Relaxed crystal structures

CdHPO3 (R-3), relaxed in r2SCAN:
{"group": "R-3", "cell": {"a": 13.575, "c": 8.392}, "sites": [["Cd", "18f", 0.0488, 0.2709, 0.0937], ["H", "18f", 0.0221, 0.9092, 0.384], ["P", "18f", 0.0218, 0.1876, 0.7132], ["O", "18f", 0.0125, 0.732, 0.3635], ["O", "18f", 0.0322, 0.8528, 0.1221], ["O", "18f", 0.0889, 0.8488, 0.7201]]}

Rb3PO4 (Pmmn), relaxed in r2SCAN:
{"group": "Pmmn", "origin": 2, "cell": {"a": 5.864, "b": 8.414, "c": 6.086}, "sites": [["Rb", "2a", 0.25, 0.25, 0.1914], ["Rb", "4e", 0.25, 0.0052, 0.7157], ["P", "2b", 0.25, 0.75, 0.3002], ["O", "4e", 0.25, 0.5976, 0.1571], ["O", "4f", 0.5359, 0.25, 0.5489]]}

Ba10O(PO4)6 (P-6), relaxed in r2SCAN:
{"group": "P-6", "cell": {"a": 10.203, "c": 7.756}, "sites": [["Ba", "2h", "1/3", "2/3", 0.2451], ["Ba", "2i", "2/3", "1/3", 0.2456], ["Ba", "3j", 0.2254, 0.9801, 0], ["Ba", "3k", 0.7413, 0.0187, 0.5], ["P", "3j", 0.4095, 0.3754, 0], ["P", "3k", 0.6063, 0.6402, 0.5], ["O", "3j", 0.3478, 0.4863, 0], ["O", "3k", 0.6639, 0.5258, 0.5], ["O", "3j", 0.5843, 0.4631, 0], ["O", "3k", 0.4306, 0.5507, 0.5], ["O", "6l", 0.3549, 0.2751, 0.1638], ["O", "6l", 0.6629, 0.744, 0.3401], ["O", "1a", 0, 0, 0]]}

Sr10(O2)(PO4)6 (P-6), relaxed in r2SCAN:
{"group": "P-6", "cell": {"a": 9.807, "c": 7.245}, "sites": [["Sr", "2h", "1/3", "2/3", 0.2462], ["Sr", "2i", "2/3", "1/3", 0.2468], ["Sr", "3j", 0.2322, 0.9914, 0], ["Sr", "3k", 0.7406, 0.014, 0.5], ["P", "3j", 0.4108, 0.3772, 0], ["P", "3k", 0.6067, 0.6395, 0.5], ["O", "3j", 0.3397, 0.4864, 0], ["O", "3k", 0.6703, 0.5236, 0.5], ["O", "3j", 0.5925, 0.4723, 0], ["O", "3k", 0.4241, 0.5456, 0.5], ["O", "6l", 0.3589, 0.2724, 0.174], ["O", "6l", 0.6635, 0.7481, 0.3299], ["O", "2g", 0, 0, 0.105]]}

Ca10(O2)(PO4)6 (P-6), no spin, relaxed in r2SCAN:
{"group": "P-6", "cell": {"a": 9.514, "c": 6.792}, "sites": [["Ca", "2h", "1/3", "2/3", 0.2449], ["Ca", "2i", "2/3", "1/3", 0.2489], ["Ca", "3j", 0.2351, 0.0104, 0], ["Ca", "3k", 0.7295, 0.0039, 0.5], ["P", "3j", 0.4159, 0.3841, 0], ["P", "3k", 0.6101, 0.6409, 0.5], ["O", "3j", 0.349, 0.5007, 0], ["O", "3k", 0.6722, 0.5193, 0.5], ["O", "3j", 0.6032, 0.4759, 0], ["O", "3k", 0.4213, 0.5475, 0.5], ["O", "6l", 0.3599, 0.2744, 0.1837], ["O", "6l", 0.6691, 0.7537, 0.3197], ["O", "2g", 0, 0, 0.1114]]}

Ca10(O2)(PO4)6 (P1), relaxed in r2SCAN:
{"group": "P1", "cell": {"a": 6.835, "b": 9.43, "c": 9.453, "alpha": 119.87, "beta": 90.01, "gamma": 90.13}, "sites": [["Ca", "1a", 0, 0, 0], ["Ca", "1a", 0.0024, 0.6848, 0.3185], ["Ca", "1a", 0.2397, 0.3544, 0.3826], ["Ca", "1a", 0.26, 0.6141, 0.9344], ["Ca", "1a", 0.2658, 0.0784, 0.6431], ["Ca", "1a", 0.5073, 0.6781, 0.3348], ["Ca", "1a", 0.5113, 0.0118, 0.9673], ["Ca", "1a", 0.7465, 0.1144, 0.4262], ["Ca", "1a", 0.7509, 0.5746, 0.6573], ["Ca", "1a", 0.7667, 0.3476, 0.8908], ["P", "1a", 0.2467, 0.7387, 0.6888], ["P", "1a", 0.2503, 0.9861, 0.2703], ["P", "1a", 0.2663, 0.3203, 0.0142], ["P", "1a", 0.7455, 0.3724, 0.2765], ["P", "1a", 0.7491, 0.7264, 0.0679], ["P", "1a", 0.7699, 0.9344, 0.6251], ["O", "1a", 0.0513, 0.0694, 0.2893], ["O", "1a", 0.0743, 0.6815, 0.753], ["O", "1a", 0.1162, 0.294, 0.8815], ["O", "1a", 0.2163, 0.2228, 0.102], ["O", "1a", 0.2396, 0.6663, 0.5024], ["O", "1a", 0.2429, 0.9284, 0.7765], ["O", "1a", 0.2531, 0.8605, 0.3292], ["O", "1a", 0.2725, 0.5039, 0.142], ["O", "1a", 0.2979, 0.8992, 0.0854], ["O", "1a", 0.3959, 0.1244, 0.3748], ["O", "1a", 0.4331, 0.6871, 0.7424], ["O", "1a", 0.4597, 0.2493, 0.9232], ["O", "1a", 0.5555, 0.438, 0.3767], ["O", "1a", 0.5784, 0.9842, 0.5757], ["O", "1a", 0.5837, 0.5994, 0.9966], ["O", "1a", 0.6415, 0.3414, 0.6542], ["O", "1a", 0.7256, 0.823, 0.2551], ["O", "1a", 0.7347, 0.1862, 0.1647], ["O", "1a", 0.7455, 0.8361, 0.991], ["O", "1a", 0.77, 0.7456, 0.5361], ["O", "1a", 0.7731, 0.4651, 0.1816], ["O", "1a", 0.782, 0.012, 0.8114], ["O", "1a", 0.8622, 0.3465, 0.6619], ["O", "1a", 0.917, 0.4173, 0.3966], ["O", "1a", 0.9442, 0.9881, 0.5598], ["O", "1a", 0.9469, 0.6362, 0.0344]]}

Ca10(O2)(PO4)6 (P-3), relaxed in r2SCAN:
{"group": "P-3", "cell": {"a": 9.35, "c": 6.84}, "sites": [["Ca", "2d", "1/3", "2/3", 0.0134], ["Ca", "2d", "1/3", "2/3", 0.5172], ["Ca", "6g", 0.0078, 0.2475, 0.7585], ["P", "6g", 0.0283, 0.3967, 0.2538], ["O", "2c", 0, 0, 0.1105], ["O", "6g", 0.0704, 0.3107, 0.4173], ["O", "6g", 0.0982, 0.3696, 0.0623], ["O", "6g", 0.1177, 0.5854, 0.287], ["O", "6g", 0.1596, 0.6765, 0.7569]]}

Sr10(O2)(PO4)6 (P-3), relaxed in r2SCAN:
{"group": "P-3", "cell": {"a": 9.717, "c": 7.249}, "sites": [["Sr", "2d", "1/3", "2/3", 0.0164], ["Sr", "2d", "1/3", "2/3", 0.5166], ["Sr", "6g", 0.0138, 0.251, 0.7602], ["P", "6g", 0.0293, 0.3976, 0.2529], ["O", "2c", 0, 0, 0.1041], ["O", "6g", 0.0677, 0.3157, 0.411], ["O", "6g", 0.0962, 0.3688, 0.0729], ["O", "6g", 0.1146, 0.5792, 0.283], ["O", "6g", 0.1519, 0.6722, 0.7601]]}

Sr4Ca6(O2)(PO4)6 (P-3), relaxed in r2SCAN:
{"group": "P-3", "cell": {"a": 9.468, "c": 7.056}, "sites": [["Sr", "2d", "1/3", "2/3", 0.0113], ["Sr", "2d", "1/3", "2/3", 0.5097], ["Ca", "6g", 0.0062, 0.2462, 0.7642], ["P", "6g", 0.0257, 0.3886, 0.2536], ["O", "2c", 0, 0, 0.1075], ["O", "6g", 0.0794, 0.3189, 0.418], ["O", "6g", 0.0955, 0.3594, 0.0694], ["O", "6g", 0.1015, 0.5753, 0.2752], ["O", "6g", 0.1612, 0.6961, 0.7549]]}

Sr4Ca6(O2)(PO4)6 (P-1), relaxed in r2SCAN:
{"group": "P-1", "cell": {"a": 9.519, "b": 9.495, "c": 6.991, "alpha": 90.02, "beta": 90.52, "gamma": 120.34}, "sites": [["Ca", "2i", 0.3336, 0.667, 0.0163], ["Ca", "2i", 0.3334, 0.6545, 0.5223], ["Ca", "2i", 0.0095, 0.2576, 0.7627], ["Sr", "2i", 0.7587, 0.7755, 0.762], ["Sr", "2i", 0.2383, 0.9822, 0.7497], ["P", "2i", 0.0284, 0.4043, 0.2573], ["P", "2i", 0.5985, 0.63, 0.2506], ["P", "2i", 0.3708, 0.97, 0.2535], ["O", "2i", 0.0145, 0.0244, 0.8964], ["O", "2i", 0.0641, 0.3189, 0.4223], ["O", "2i", 0.6905, 0.7545, 0.4111], ["O", "2i", 0.2341, 0.9429, 0.3923], ["O", "2i", 0.0859, 0.364, 0.0703], ["O", "2i", 0.6135, 0.725, 0.0659], ["O", "2i", 0.2862, 0.8979, 0.0597], ["O", "2i", 0.1279, 0.5915, 0.2837], ["O", "2i", 0.4144, 0.5305, 0.2929], ["O", "2i", 0.4567, 0.8759, 0.3128], ["O", "2i", 0.155, 0.6559, 0.7522], ["O", "2i", 0.3276, 0.481, 0.771], ["O", "2i", 0.5062, 0.8455, 0.7584]]}

Sr4Ca6(O2)(PO4)6 (P3), relaxed in r2SCAN:
{"group": "P3", "cell": {"a": 9.569, "c": 7.001}, "sites": [["Ca", "1b", "1/3", "2/3", 0.245], ["Ca", "1b", "1/3", "2/3", 0.7566], ["Sr", "1c", "2/3", "1/3", 0.2625], ["Ca", "1c", "2/3", "1/3", 0.77], ["Ca", "3d", 0.236, 0.0073, 0.0048], ["Sr", "3d", 0.7484, 0.0159, 0.5106], ["P", "3d", 0.4117, 0.3826, 0.0091], ["P", "3d", 0.6057, 0.6365, 0.516], ["O", "3d", 0.3351, 0.4907, 0.0099], ["O", "3d", 0.6579, 0.5086, 0.531], ["O", "3d", 0.5977, 0.4816, 0.0054], ["O", "3d", 0.4206, 0.5519, 0.4863], ["O", "3d", 0.3618, 0.2737, 0.187], ["O", "3d", 0.3585, 0.2708, 0.8339], ["O", "3d", 0.697, 0.7533, 0.3498], ["O", "3d", 0.646, 0.74, 0.6981], ["O", "1a", 0, 0, 0.0899], ["O", "1a", 0, 0, 0.8736]]}
